Relaxed structures: Pt(111) on NaTaO3(010) (orthorhombic perovskite structure)

The metal film is strained to fit the substrate, and the learned potential PET-MAD placed it. DFT then relaxed the substrate's upper half and the film's two nearest planes, with the rest of the film rigid.

The interface (24 Na, 72 O, 56 Pt and 24 Ta atoms), relaxed in r2SCAN+rVV10:
176
Lattice="5.4348 0 0 0 16.5114 0 0 0 35.884" pbc="T T F"
Na 3.951 3.98 5.5
Na 3.951 9.484 5.5
Na 3.951 14.988 5.5
O 0.294 2.871 5.948
O 2.192 5.152 5.887
O 0.294 8.375 5.948
O 2.192 10.656 5.887
O 0.294 13.879 5.948
O 2.192 16.16 5.887
Na 3.817 1.205 6.636
Na 3.817 6.709 6.636
Na 3.817 12.213 6.636
Ta 1.242 4.029 6.962
Ta 1.242 9.533 6.962
Ta 1.242 15.036 6.962
O 2.85 2.97 7.484
O 5.234 5.275 7.498
O 2.85 8.474 7.484
O 5.234 10.779 7.498
O 2.85 13.977 7.484
O 5.234 16.283 7.498
O 1.143 3.884 9.1
O 1.143 9.388 9.1
O 1.143 14.891 9.1
O 1.625 1.133 9.268
O 1.625 6.637 9.268
O 1.625 12.141 9.268
Ta 0.058 0.085 9.435
Ta 0.058 5.589 9.435
Ta 0.058 11.093 9.435
Ta 2.795 2.81 9.453
Ta 2.795 8.314 9.453
Ta 2.795 13.818 9.453
O 4.304 1.579 9.598
O 4.304 7.083 9.598
O 4.304 12.587 9.598
O 3.91 4.309 9.819
O 3.91 9.813 9.819
O 3.91 15.317 9.819
Na 2.743 0.162 11.366
O 2.32 2.685 11.369
Na 5.417 2.945 11.358
O 0.402 5.394 11.372
Na 2.743 5.666 11.366
O 2.32 8.188 11.369
Na 5.417 8.449 11.358
O 0.402 10.897 11.372
Na 2.743 11.17 11.366
O 2.32 13.692 11.369
Na 5.417 13.952 11.358
O 0.402 16.401 11.372
O 4.294 1.59 13.015
O 3.858 4.342 13.015
O 4.294 7.094 13.015
O 3.858 9.846 13.015
O 4.294 12.598 13.015
O 3.858 15.35 13.015
Ta 0 0 13.304
Ta 2.717 2.752 13.304
Ta 0 5.504 13.304
Ta 2.717 8.256 13.304
Ta 0 11.008 13.304
Ta 2.717 13.759 13.304
O 1.573 1.162 13.62
O 1.147 3.913 13.574
O 1.574 6.671 13.622
O 1.147 9.421 13.591
O 1.575 12.175 13.621
O 1.144 14.92 13.589
O 5.043 0.038 15.245
Na 5.419 2.684 15.222
O 3.118 2.865 15.244
Na 2.688 5.32 15.233
O 5.048 5.519 15.247
Na 5.426 8.175 15.25
O 3.129 8.368 15.236
Na 2.687 10.834 15.234
Na 5.427 13.665 15.229
O 3.122 13.887 15.248
Na 2.691 16.346 15.244
O 5.043 11.045 15.251
O 1.192 3.93 16.804
O 1.219 9.457 16.858
O 1.623 12.16 16.938
O 1.155 14.932 16.868
O 1.624 1.138 16.978
O 1.628 6.636 16.955
Ta 2.659 8.236 17.136
Ta 0.004 0.086 17.161
Ta 2.655 2.749 17.167
Ta 0.014 5.563 17.186
Ta 0.009 11.101 17.188
Ta 2.655 13.758 17.157
O 4.36 1.655 17.344
O 4.368 7.12 17.332
O 4.349 12.649 17.354
O 3.887 4.349 17.534
O 3.953 9.79 17.502
O 3.817 15.425 17.485
O 2.529 2.962 19.133
O 0.22 5.191 19.127
O 2.643 8.352 19.112
O 0.131 10.816 19.138
O 2.651 13.895 19.135
O 0.104 16.303 19.126
Ta 4.066 4.116 19.642
Ta 4.281 9.327 19.564
Ta 3.858 15.424 19.598
Na 1.089 1.423 20.325
Na 1.602 6.771 20.318
O 5.399 8.163 20.297
O 2.763 0.066 20.37
Na 4.107 12.364 20.436
O 3.223 5.275 20.745
Na 1.479 9.88 20.691
Na 1.242 14.777 20.687
O 4.917 2.944 20.756
Na 1.357 4.09 20.83
O 3.606 10.259 21.003
O 4.551 14.463 21.032
Pt 4.662 2.908 23.181
Pt 3.457 5.283 23.202
Pt 3.804 9.981 23.22
Pt 4.32 14.715 23.225
Pt 0.421 0.565 23.305
Pt 3.127 0.578 23.263
Pt 1.945 2.919 23.337
Pt 0.756 5.295 23.335
Pt 2.286 7.643 23.293
Pt 5.007 7.621 23.256
Pt 0.049 12.354 23.342
Pt 2.737 12.389 23.34
Pt 1.093 9.976 23.403
Pt 1.617 14.749 23.409
Pt 3.886 4.015 25.594
Pt 4.234 8.735 25.619
Pt 3.541 15.807 25.628
Pt 2.357 1.651 25.706
Pt 5.065 1.689 25.666
Pt 1.167 4.02 25.712
Pt 2.708 6.349 25.671
Pt 5.415 6.386 25.702
Pt 1.525 8.709 25.726
Pt 0.384 11.097 25.737
Pt 3.104 11.076 25.681
Pt 1.95 13.449 25.737
Pt 4.663 13.461 25.678
Pt 0.812 15.841 25.734
Pt 2.674 0.357 28.038
Pt 5.392 0.357 28.038
Pt 1.51 2.716 28.038
Pt 4.227 2.716 28.038
Pt 0.345 5.075 28.038
Pt 3.062 5.075 28.038
Pt 1.898 7.434 28.038
Pt 4.615 7.434 28.038
Pt 0.733 9.792 28.038
Pt 3.451 9.792 28.038
Pt 2.286 12.151 28.038
Pt 5.003 12.151 28.038
Pt 1.121 14.51 28.038
Pt 3.839 14.51 28.038
Pt 1.38 1.144 30.304
Pt 4.098 1.144 30.304
Pt 0.216 3.502 30.304
Pt 2.933 3.502 30.304
Pt 1.768 5.861 30.304
Pt 4.486 5.861 30.304
Pt 0.604 8.22 30.304
Pt 3.321 8.22 30.304
Pt 2.157 10.579 30.304
Pt 4.874 10.579 30.304
Pt 0.992 12.937 30.304
Pt 3.709 12.937 30.304
Pt 2.545 15.296 30.304
Pt 5.262 15.296 30.304

The substrate's slab alone (24 Na, 72 O and 24 Ta atoms), relaxed in r2SCAN+rVV10:
120
Lattice="5.4348 0 0 0 16.5114 0 0 0 35.884" pbc="T T F"
Na 3.951 3.98 5.5
Na 3.951 9.484 5.5
Na 3.951 14.988 5.5
O 0.294 2.871 5.948
O 2.192 5.152 5.887
O 0.294 8.375 5.948
O 2.192 10.656 5.887
O 0.294 13.879 5.948
O 2.192 16.16 5.887
Na 3.817 1.205 6.636
Na 3.817 6.709 6.636
Na 3.817 12.213 6.636
Ta 1.242 4.029 6.962
Ta 1.242 9.533 6.962
Ta 1.242 15.036 6.962
O 2.85 2.97 7.484
O 5.234 5.275 7.498
O 2.85 8.474 7.484
O 5.234 10.779 7.498
O 2.85 13.977 7.484
O 5.234 16.283 7.498
O 1.143 3.884 9.1
O 1.143 9.388 9.1
O 1.143 14.891 9.1
O 1.625 1.133 9.268
O 1.625 6.637 9.268
O 1.625 12.141 9.268
Ta 0.058 0.085 9.435
Ta 0.058 5.589 9.435
Ta 0.058 11.093 9.435
Ta 2.795 2.81 9.453
Ta 2.795 8.314 9.453
Ta 2.795 13.818 9.453
O 4.304 1.579 9.598
O 4.304 7.083 9.598
O 4.304 12.587 9.598
O 3.91 4.309 9.819
O 3.91 9.813 9.819
O 3.91 15.317 9.819
Na 2.743 0.162 11.366
O 2.32 2.685 11.369
Na 5.417 2.945 11.358
O 0.402 5.394 11.372
Na 2.743 5.666 11.366
O 2.32 8.188 11.369
Na 5.417 8.449 11.358
O 0.402 10.897 11.372
Na 2.743 11.17 11.366
O 2.32 13.692 11.369
Na 5.417 13.952 11.358
O 0.402 16.401 11.372
O 4.294 1.59 13.015
O 3.858 4.342 13.015
O 4.294 7.094 13.015
O 3.858 9.846 13.015
O 4.294 12.598 13.015
O 3.858 15.35 13.015
Ta 0 0 13.304
Ta 2.717 2.752 13.304
Ta 0 5.504 13.304
Ta 2.717 8.256 13.304
Ta 0 11.008 13.304
Ta 2.717 13.759 13.304
O 1.576 1.156 13.611
O 1.141 3.908 13.562
O 1.578 6.668 13.614
O 1.143 9.418 13.585
O 1.577 12.17 13.612
O 1.142 14.915 13.581
O 5.036 0.037 15.236
Na 5.414 2.675 15.227
O 3.103 2.86 15.236
Na 2.692 5.325 15.247
O 5.056 5.52 15.238
O 3.131 8.364 15.23
Na 2.69 10.834 15.234
O 5.038 11.051 15.248
Na 5.428 13.647 15.221
O 3.127 13.881 15.245
Na 0.001 8.157 15.252
Na 2.683 16.352 15.254
O 1.192 3.935 16.802
O 1.235 9.456 16.84
O 1.142 14.94 16.831
O 1.597 12.174 16.899
O 1.598 1.141 17.027
O 1.632 6.641 16.999
Ta 2.689 8.234 17.144
Ta 5.419 0.055 17.165
Ta 2.663 2.74 17.17
Ta 0.02 5.544 17.188
Ta 0.026 11.07 17.185
Ta 2.64 13.759 17.157
O 4.337 1.639 17.306
O 4.378 7.119 17.303
O 4.307 12.605 17.418
O 3.886 4.343 17.524
O 3.964 9.788 17.514
O 3.804 15.402 17.49
O 2.542 2.935 19.128
O 0.19 5.235 19.132
O 2.682 8.342 19.116
O 0.209 10.779 19.123
O 2.531 13.933 19.116
O 0.047 16.317 19.127
Ta 4.279 9.372 19.611
Ta 3.83 15.381 19.638
Ta 4.053 4.122 19.651
Na 1.16 1.449 20.029
Na 1.529 6.762 20.048
Na 4.086 12.374 19.957
O 5.396 8.283 20.512
O 2.73 16.456 20.564
O 4.998 2.972 20.688
O 3.124 5.237 20.729
Na 1.444 9.919 20.888
O 3.516 10.442 20.856
O 4.601 14.286 20.868
Na 1.238 14.792 20.877
Na 1.339 4.098 21.143

The strained film alone (56 Pt atoms), relaxed in r2SCAN+rVV10:
56
Lattice="5.4348 0 0 0 16.5114 0 0 0 35.884" pbc="T T F"
Pt 0.461 0.603 23.307
Pt 3.179 0.602 23.308
Pt 2.001 2.957 23.307
Pt 4.719 2.956 23.31
Pt 0.83 5.312 23.307
Pt 3.548 5.313 23.308
Pt 2.375 7.666 23.303
Pt 5.092 7.667 23.305
Pt 1.192 10.015 23.308
Pt 3.909 10.018 23.312
Pt 0.077 12.395 23.319
Pt 2.797 12.399 23.319
Pt 1.641 14.763 23.311
Pt 4.358 14.759 23.313
Pt 2.339 1.663 25.695
Pt 5.056 1.662 25.696
Pt 1.17 4.019 25.694
Pt 3.888 4.02 25.692
Pt 0.002 6.376 25.694
Pt 2.719 6.377 25.695
Pt 1.554 8.734 25.695
Pt 4.271 8.735 25.696
Pt 0.393 11.094 25.695
Pt 3.111 11.096 25.696
Pt 1.952 13.457 25.697
Pt 4.67 13.456 25.697
Pt 0.79 15.816 25.696
Pt 3.508 15.817 25.696
Pt 2.674 0.357 28.038
Pt 5.392 0.357 28.038
Pt 1.51 2.716 28.038
Pt 4.227 2.716 28.038
Pt 0.345 5.075 28.038
Pt 3.062 5.075 28.038
Pt 1.898 7.434 28.038
Pt 4.615 7.434 28.038
Pt 0.733 9.792 28.038
Pt 3.451 9.792 28.038
Pt 2.286 12.151 28.038
Pt 5.003 12.151 28.038
Pt 1.121 14.51 28.038
Pt 3.839 14.51 28.038
Pt 1.38 1.144 30.304
Pt 4.098 1.144 30.304
Pt 0.216 3.502 30.304
Pt 2.933 3.502 30.304
Pt 1.768 5.861 30.304
Pt 4.486 5.861 30.304
Pt 0.604 8.22 30.304
Pt 3.321 8.22 30.304
Pt 2.157 10.579 30.304
Pt 4.874 10.579 30.304
Pt 0.992 12.937 30.304
Pt 3.709 12.937 30.304
Pt 2.545 15.296 30.304
Pt 5.262 15.296 30.304

The substrate's slab alone (24 Na, 72 O and 24 Ta atoms), relaxed in r2SCAN+rVV10:
120
Lattice="5.4348 0 0 0 16.5114 0 0 0 35.884" pbc="T T F"
Na 3.951 3.98 5.5
Na 3.951 9.484 5.5
Na 3.951 14.988 5.5
O 0.294 2.871 5.948
O 2.192 5.152 5.887
O 0.294 8.375 5.948
O 2.192 10.656 5.887
O 0.294 13.879 5.948
O 2.192 16.16 5.887
Na 3.817 1.205 6.636
Na 3.817 6.709 6.636
Na 3.817 12.213 6.636
Ta 1.242 4.029 6.962
Ta 1.242 9.533 6.962
Ta 1.242 15.036 6.962
O 2.85 2.97 7.484
O 5.234 5.275 7.498
O 2.85 8.474 7.484
O 5.234 10.779 7.498
O 2.85 13.977 7.484
O 5.234 16.283 7.498
O 1.143 3.884 9.1
O 1.143 9.388 9.1
O 1.143 14.891 9.1
O 1.625 1.133 9.268
O 1.625 6.637 9.268
O 1.625 12.141 9.268
Ta 0.058 0.085 9.435
Ta 0.058 5.589 9.435
Ta 0.058 11.093 9.435
Ta 2.795 2.81 9.453
Ta 2.795 8.314 9.453
Ta 2.795 13.818 9.453
O 4.304 1.579 9.598
O 4.304 7.083 9.598
O 4.304 12.587 9.598
O 3.91 4.309 9.819
O 3.91 9.813 9.819
O 3.91 15.317 9.819
Na 2.743 0.162 11.366
O 2.32 2.685 11.369
Na 5.417 2.945 11.358
O 0.402 5.394 11.372
Na 2.743 5.666 11.366
O 2.32 8.188 11.369
Na 5.417 8.449 11.358
O 0.402 10.897 11.372
Na 2.743 11.17 11.366
O 2.32 13.692 11.369
Na 5.417 13.952 11.358
O 0.402 16.401 11.372
O 4.294 1.59 13.015
O 3.858 4.342 13.015
O 4.294 7.094 13.015
O 3.858 9.846 13.015
O 4.294 12.598 13.015
O 3.858 15.35 13.015
Ta 0 0 13.304
Ta 2.717 2.752 13.304
Ta 0 5.504 13.304
Ta 2.717 8.256 13.304
Ta 0 11.008 13.304
Ta 2.717 13.759 13.304
O 1.58 1.159 13.619
O 1.136 3.907 13.576
O 1.58 6.663 13.619
O 1.136 9.411 13.576
O 1.58 12.167 13.619
O 1.136 14.915 13.576
O 5.035 0.06 15.239
Na 0.026 2.593 15.24
O 3.117 2.874 15.237
O 5.035 5.564 15.239
Na 0.026 8.096 15.24
O 3.117 8.377 15.237
O 5.035 11.067 15.239
Na 0.026 13.6 15.24
O 3.117 13.881 15.237
Na 2.701 5.311 15.255
Na 2.701 10.815 15.255
Na 2.701 16.319 15.255
O 1.189 3.948 16.793
O 1.189 9.452 16.793
O 1.189 14.956 16.793
O 1.583 1.176 17.009
O 1.583 6.679 17.009
O 1.583 12.183 17.009
Ta 2.775 2.669 17.174
Ta 0.076 5.447 17.156
Ta 2.775 8.173 17.174
Ta 0.076 10.951 17.156
Ta 2.775 13.677 17.174
Ta 0.076 16.454 17.156
O 4.341 1.622 17.334
O 4.341 7.126 17.334
O 4.341 12.63 17.334
O 3.856 4.377 17.511
O 3.856 9.881 17.511
O 3.856 15.384 17.511
O 2.517 2.98 19.11
O 0.124 5.295 19.126
O 2.517 8.484 19.11
O 0.124 10.799 19.126
O 2.517 13.988 19.11
O 0.124 16.303 19.126
Ta 3.952 4.235 19.648
Ta 3.952 9.739 19.648
Ta 3.952 15.242 19.648
Na 1.088 1.558 19.97
Na 1.088 7.062 19.97
Na 1.088 12.566 19.97
O 4.904 3.117 20.726
O 3 5.391 20.659
O 4.904 8.62 20.726
O 3 10.894 20.659
O 4.904 14.124 20.726
O 3 16.398 20.659
Na 1.223 4.291 21.133
Na 1.223 9.794 21.133
Na 1.223 15.298 21.133

The strained film alone (56 Pt atoms), relaxed in r2SCAN+rVV10:
56
Lattice="5.4348 0 0 0 16.5114 0 0 0 35.884" pbc="T T F"
Pt 1.625 0.554 23.203
Pt 4.343 0.554 23.203
Pt 0.461 2.913 23.203
Pt 3.178 2.913 23.203
Pt 2.014 5.272 23.203
Pt 4.731 5.272 23.203
Pt 0.849 7.63 23.203
Pt 3.566 7.63 23.203
Pt 2.402 9.989 23.203
Pt 5.119 9.989 23.203
Pt 1.237 12.348 23.203
Pt 3.954 12.348 23.203
Pt 0.073 14.707 23.203
Pt 2.79 14.707 23.203
Pt 0.699 1.583 25.567
Pt 3.417 1.583 25.567
Pt 2.252 3.942 25.567
Pt 4.969 3.942 25.567
Pt 1.087 6.3 25.567
Pt 3.805 6.3 25.567
Pt 2.64 8.659 25.567
Pt 5.357 8.659 25.567
Pt 1.476 11.018 25.567
Pt 4.193 11.018 25.567
Pt 0.311 13.377 25.567
Pt 3.028 13.377 25.567
Pt 1.864 15.735 25.567
Pt 4.581 15.735 25.567
Pt 0.968 0.251 27.903
Pt 3.685 0.251 27.903
Pt 2.521 2.61 27.903
Pt 5.238 2.61 27.903
Pt 1.356 4.969 27.903
Pt 4.073 4.969 27.903
Pt 0.191 7.327 27.903
Pt 2.909 7.327 27.903
Pt 1.744 9.686 27.903
Pt 4.462 9.686 27.903
Pt 0.58 12.045 27.903
Pt 3.297 12.045 27.903
Pt 2.132 14.404 27.903
Pt 4.85 14.404 27.903
Pt 2.391 1.037 30.169
Pt 5.109 1.037 30.169
Pt 1.227 3.396 30.169
Pt 3.944 3.396 30.169
Pt 0.062 5.755 30.169
Pt 2.779 5.755 30.169
Pt 1.615 8.114 30.169
Pt 4.332 8.114 30.169
Pt 0.45 10.473 30.169
Pt 3.168 10.473 30.169
Pt 2.003 12.831 30.169
Pt 4.72 12.831 30.169
Pt 0.838 15.19 30.169
Pt 3.556 15.19 30.169
